Relaxed crystal structures

Cs3Hg2MnCl9 (R-3m), relaxed in r2SCAN+U+rVV10:
{"group": "R-3m", "cell": {"a": 7.349, "c": 28.267}, "sites": [["Cs", "3a", 0, 0, 0], ["Cs", "6c", 0, 0, 0.2212], ["Hg", "6c", 0, 0, 0.3873], ["Mn", "3b", 0, 0, 0.5], ["Cl", "9e", 0.5, 0, 0], ["Cl", "18h", 0.1631, 0.8369, 0.5529]]}

Ni3MnCl8 (R-3m), relaxed in r2SCAN+U+rVV10:
{"group": "R-3m", "cell": {"a": 7.042, "c": 17.342}, "sites": [["Mn", "3a", 0, 0, 0], ["Ni", "9e", 0.5, 0, 0], ["Cl", "6c", 0, 0, 0.257], ["Cl", "18h", 0.1729, 0.8271, 0.0782]]}

Rb3Ni2MnCl9 (P4/mmm), relaxed in r2SCAN+U+rVV10:
{"group": "P4/mmm", "cell": {"a": 4.903, "c": 14.671}, "sites": [["Rb", "2h", 0.5, 0.5, 0.1733], ["Rb", "1d", 0.5, 0.5, 0.5], ["Mn", "1a", 0, 0, 0], ["Ni", "2g", 0, 0, 0.3365], ["Cl", "2f", 0, 0.5, 0], ["Cl", "2g", 0, 0, 0.1742], ["Cl", "4i", 0, 0.5, 0.3363], ["Cl", "1b", 0, 0, 0.5]]}

Tl3Ni2MnCl9 (Cmmm), relaxed in r2SCAN+U+rVV10:
{"group": "Cmmm", "cell": {"a": 20.629, "b": 6.875, "c": 4.87}, "sites": [["Tl", "4h", 0.1704, 0, 0.5], ["Tl", "2c", 0.5, 0, 0.5], ["Mn", "2a", 0, 0, 0], ["Ni", "4g", 0.3321, 0, 0], ["Cl", "2d", 0, 0, 0.5], ["Cl", "4h", 0.3315, 0, 0.5], ["Cl", "8p", 0.0861, 0.2566, 0], ["Cl", "4e", 0.25, 0.25, 0]]}

Ni2MnIn3Cl9 (Cmmm), relaxed in r2SCAN+U+rVV10:
{"group": "Cmmm", "cell": {"a": 20.616, "b": 6.874, "c": 4.866}, "sites": [["In", "4h", 0.172, 0, 0.5], ["In", "2c", 0.5, 0, 0.5], ["Mn", "2a", 0, 0, 0], ["Ni", "4g", 0.3323, 0, 0], ["Cl", "2d", 0, 0, 0.5], ["Cl", "4h", 0.3307, 0, 0.5], ["Cl", "8p", 0.0861, 0.257, 0], ["Cl", "4e", 0.25, 0.25, 0]]}

Tl2CuMnCl6 (Cmmm), relaxed in r2SCAN+U+rVV10:
{"group": "Cmmm", "cell": {"a": 9.791, "b": 9.674, "c": 4.909}, "sites": [["Tl", "4f", 0.25, 0.25, 0.5], ["Mn", "2a", 0, 0, 0], ["Cu", "2b", 0.5, 0, 0], ["Cl", "4g", 0.2498, 0, 0], ["Cl", "4i", 0, 0.2555, 0], ["Cl", "2d", 0, 0, 0.5], ["Cl", "2c", 0.5, 0, 0.5]]}

Tl3Ni2MnCl9 (R3m), relaxed in r2SCAN+U+rVV10:
{"group": "R3m", "cell": {"a": 6.873, "c": 26.125}, "sites": [["Tl", "3a", 0, 0, 0.003], ["Tl", "3a", 0, 0, 0.2225], ["Tl", "3a", 0, 0, 0.7779], ["Ni", "3a", 0, 0, 0.3872], ["Ni", "3a", 0, 0, 0.4986], ["Mn", "3a", 0, 0, 0.6134], ["Cl", "9b", 0.8393, 0.1607, 0.4427], ["Cl", "9b", 0.1636, 0.8364, 0.5528], ["Cl", "9b", 0.8295, 0.1705, 0.6672]]}

Tl3Ni2MnCl9 (R-3m), relaxed in r2SCAN+U+rVV10:
{"group": "R-3m", "cell": {"a": 6.842, "c": 26.298}, "sites": [["Tl", "3a", 0, 0, 0], ["Tl", "6c", 0, 0, 0.2295], ["Ni", "6c", 0, 0, 0.3861], ["Mn", "3b", 0, 0, 0.5], ["Cl", "9e", 0.5, 0, 0], ["Cl", "18h", 0.1637, 0.8363, 0.5602]]}
